Relaxed crystal structures

CaTiMo(PO4)3 (R3c), relaxed in r2SCAN+U:
{"group": "R3c", "cell": {"a": 8.699, "c": 21.912}, "sites": [["Ca", "6a", 0, 0, -0.0012], ["Ti", "6a", 0, 0, 0.1483], ["Mo", "6a", 0, 0, 0.3562], ["P", "18b", 0.0093, 0.2969, 0.2509], ["O", "18b", 0.0079, 0.1904, 0.9176], ["O", "18b", 0.0149, 0.1945, 0.1933], ["O", "18b", 0.1329, 0.4643, 0.9755], ["O", "18b", 0.1812, 0.4801, 0.2496]]}

MgCrTi(PO4)3 (R3c), relaxed in r2SCAN+U:
{"group": "R3c", "cell": {"a": 8.514, "c": 20.47}, "sites": [["Mg", "6a", 0, 0, 0.0003], ["Cr", "6a", 0, 0, 0.1398], ["Ti", "6a", 0, 0, 0.3549], ["P", "18b", 0.0002, 0.294, 0.2477], ["O", "18b", 0.0056, 0.1928, 0.3095], ["O", "18b", 0.0202, 0.1832, 0.924], ["O", "18b", 0.142, 0.4681, 0.8538], ["O", "18b", 0.1667, 0.4849, 0.2411]]}

CaCrTi(PO4)3 (R3c), relaxed in r2SCAN+U:
{"group": "R3c", "cell": {"a": 8.529, "c": 21.72}, "sites": [["Ca", "6a", 0, 0, 0.0003], ["Cr", "6a", 0, 0, 0.1437], ["Ti", "6a", 0, 0, 0.352], ["P", "18b", 0.0007, 0.2894, 0.2477], ["O", "18b", 0.017, 0.2014, 0.1898], ["O", "18b", 0.0289, 0.1894, 0.9145], ["O", "18b", 0.1523, 0.4719, 0.9733], ["O", "18b", 0.166, 0.4801, 0.2501]]}

CaTiMo(AsO4)3 (R3c), relaxed in r2SCAN+U:
{"group": "R3c", "cell": {"a": 9.047, "c": 22.308}, "sites": [["Ca", "6a", 0, 0, -0.0009], ["Ti", "6a", 0, 0, 0.1461], ["Mo", "6a", 0, 0, 0.3577], ["As", "18b", 0.0076, 0.295, 0.2509], ["O", "18b", 0.0075, 0.1803, 0.9198], ["O", "18b", 0.0166, 0.1885, 0.189], ["O", "18b", 0.1366, 0.4635, 0.9814], ["O", "18b", 0.1881, 0.4876, 0.248]]}

MgTiMo(PO4)3 (R3c), relaxed in r2SCAN+U:
{"group": "R3c", "cell": {"a": 8.663, "c": 20.751}, "sites": [["Mg", "6a", 0, 0, -0.0015], ["Ti", "6a", 0, 0, 0.1441], ["Mo", "6a", 0, 0, 0.3573], ["P", "18b", 0.0084, 0.3013, 0.2489], ["O", "18b", 0.0111, 0.1877, 0.9246], ["O", "18b", 0.0246, 0.2152, 0.3088], ["O", "18b", 0.1434, 0.4782, 0.8555], ["O", "18b", 0.1736, 0.4886, 0.2389]]}

CaScTi(PO4)3 (R3c), relaxed in r2SCAN+U:
{"group": "R3c", "cell": {"a": 8.673, "c": 21.937}, "sites": [["Ca", "6a", 0, 0, -0.0011], ["Ti", "6a", 0, 0, 0.1484], ["Sc", "6a", 0, 0, 0.3544], ["P", "18b", 0.0074, 0.2962, 0.2509], ["O", "18b", 0.0132, 0.1911, 0.9175], ["O", "18b", 0.0152, 0.1952, 0.193], ["O", "18b", 0.1353, 0.4702, 0.9747], ["O", "18b", 0.1783, 0.4813, 0.2496]]}

CaZrMo(PO4)3 (R3c), relaxed in r2SCAN+U:
{"group": "R3c", "cell": {"a": 8.816, "c": 22.419}, "sites": [["Ca", "6a", 0, 0, -0.0003], ["Zr", "6a", 0, 0, 0.149], ["Mo", "6a", 0, 0, 0.3569], ["P", "18b", 0.0002, 0.2955, 0.253], ["O", "18b", 0.013, 0.1861, 0.9205], ["O", "18b", 0.0039, 0.1978, 0.1964], ["O", "18b", 0.1327, 0.4622, 0.976], ["O", "18b", 0.1675, 0.4791, 0.2499]]}
